Relaxed structures: MoOBr2I2

Biaxial strain was applied to MoOBr2I2 in the (001) plane. Positive strain is tensile. Indices refer to the conventional cell of the ordered crystal (C2/m). The atoms and the rest of the lattice relaxed, so that the only stress is the imposed one.

MoOBr2I2 (C2/m), relaxed in LDA (CP2K):
{"group": "C2/m", "cell": {"a": 12.696, "b": 3.732, "c": 8.856, "beta": 132.53}, "sites": [["Br", "4i", 0.2461, 0.5, 0.8315], ["I", "4i", 0.0816, 0, 0.3716], ["Mo", "2a", 0, 0, 0], ["O", "2b", 0, 0.5, 0]]}

MoOBr2I2 (C2/m), -0.75% biaxial strain in the (001) plane, relaxed in r2SCAN+rVV10 (our DFT code):
{"group": "C2/m", "cell": {"a": 13.055, "b": 3.718, "c": 9.122, "beta": 131.93}, "sites": [["Br", "4i", 0.2466, 0, 0.1673], ["I", "4i", 0.0724, 0, 0.3568], ["Mo", "2a", 0, 0, 0], ["O", "2b", 0, 0.5, 0]]}

MoOBr2I2 (C2/m), -0.75% biaxial strain in the (001) plane, relaxed in rVV10 (our DFT code):
{"group": "C2/m", "cell": {"a": 13.054, "b": 3.759, "c": 9.142, "beta": 131.84}, "sites": [["Br", "4i", 0.2496, 0.5, 0.831], ["I", "4i", 0.0739, 0, 0.362], ["Mo", "2a", 0, 0, 0], ["O", "2b", 0, 0.5, 0]]}

MoOBr2I2 (C2/m), -0.75% biaxial strain in the (001) plane, relaxed in LDA (CP2K):
{"group": "C2/m", "cell": {"a": 12.6, "b": 3.704, "c": 8.836, "beta": 132.18}, "sites": [["Br", "4i", 0.2451, 0.5, 0.8315], ["I", "4i", 0.0806, 0, 0.3709], ["Mo", "2a", 0, 0, 0], ["O", "2b", 0, 0.5, 0]]}

MoOBr2I2 (C2/m), +0.75% biaxial strain in the (001) plane, relaxed in r2SCAN+rVV10 (our DFT code):
{"group": "C2/m", "cell": {"a": 13.253, "b": 3.775, "c": 9.174, "beta": 132.7}, "sites": [["Br", "4i", 0.2451, 0, 0.1679], ["I", "4i", 0.0745, 0, 0.3578], ["Mo", "2a", 0, 0, 0], ["O", "2b", 0, 0.5, 0]]}

MoOBr2I2 (C2/m), +0.75% biaxial strain in the (001) plane, relaxed in rVV10 (our DFT code):
{"group": "C2/m", "cell": {"a": 13.252, "b": 3.816, "c": 9.183, "beta": 132.6}, "sites": [["Br", "4i", 0.2488, 0, 0.1693], ["I", "4i", 0.0759, 0, 0.3634], ["Mo", "2a", 0, 0, 0], ["O", "2b", 0, 0.5, 0]]}

MoOBr2I2 (C2/m), +0.75% biaxial strain in the (001) plane, relaxed in LDA (CP2K):
{"group": "C2/m", "cell": {"a": 12.79, "b": 3.76, "c": 8.873, "beta": 132.85}, "sites": [["Br", "4i", 0.2472, 0.5, 0.8315], ["I", "4i", 0.0826, 0, 0.3724], ["Mo", "2a", 0, 0, 0], ["O", "2b", 0, 0.5, 0]]}

MoOBr2I2 (C2/m), +1.5% biaxial strain in the (001) plane, relaxed in r2SCAN+rVV10 (our DFT code):
{"group": "C2/m", "cell": {"a": 13.351, "b": 3.803, "c": 9.197, "beta": 133.04}, "sites": [["Br", "4i", 0.2441, 0, 0.168], ["I", "4i", 0.0755, 0, 0.3584], ["Mo", "2a", 0, 0, 0], ["O", "2b", 0, 0.5, 0]]}

MoOBr2I2 (C2/m), +1.5% biaxial strain in the (001) plane, relaxed in rVV10 (our DFT code):
{"group": "C2/m", "cell": {"a": 13.35, "b": 3.844, "c": 9.204, "beta": 132.95}, "sites": [["Br", "4i", 0.2478, 0, 0.1693], ["I", "4i", 0.077, 0, 0.3641], ["Mo", "2a", 0, 0, 0], ["O", "2b", 0, 0.5, 0]]}

MoOBr2I2 (C2/m), +1.5% biaxial strain in the (001) plane, relaxed in LDA (CP2K):
{"group": "C2/m", "cell": {"a": 12.885, "b": 3.788, "c": 8.889, "beta": 133.14}, "sites": [["Br", "4i", 0.2484, 0.5, 0.8317], ["I", "4i", 0.0837, 0, 0.3733], ["Mo", "2a", 0, 0, 0], ["O", "2b", 0, 0.5, 0]]}

MoOBr2I2 (C2/m), +1.5% biaxial strain in the (001) plane, other dimensions held, relaxed in r2SCAN+rVV10 (our DFT code):
{"group": "C2/m", "cell": {"a": 13.351, "b": 3.803, "c": 9.206, "beta": 132.73}, "sites": [["Br", "4i", 0.2432, 0, 0.1669], ["I", "4i", 0.0746, 0, 0.3571], ["Mo", "2a", 0, 0, 0], ["O", "2b", 0, 0.5, 0]]}

MoOBr2I2 (C2/m), +1.5% biaxial strain in the (001) plane, other dimensions held, relaxed in rVV10 (our DFT code):
{"group": "C2/m", "cell": {"a": 13.35, "b": 3.844, "c": 9.226, "beta": 132.66}, "sites": [["Br", "4i", 0.2471, 0, 0.1684], ["I", "4i", 0.0759, 0, 0.3624], ["Mo", "2a", 0, 0, 0], ["O", "2b", 0, 0.5, 0]]}

MoOBr2I2 (C2/m), +1.5% biaxial strain in the (001) plane, other dimensions held, relaxed in LDA (CP2K):
{"group": "C2/m", "cell": {"a": 12.886, "b": 3.788, "c": 8.914, "beta": 132.94}, "sites": [["Br", "4i", 0.2489, 0.5, 0.8323], ["I", "4i", 0.0828, 0, 0.3716], ["Mo", "2a", 0, 0, 0], ["O", "2b", 0, 0.5, 0]]}
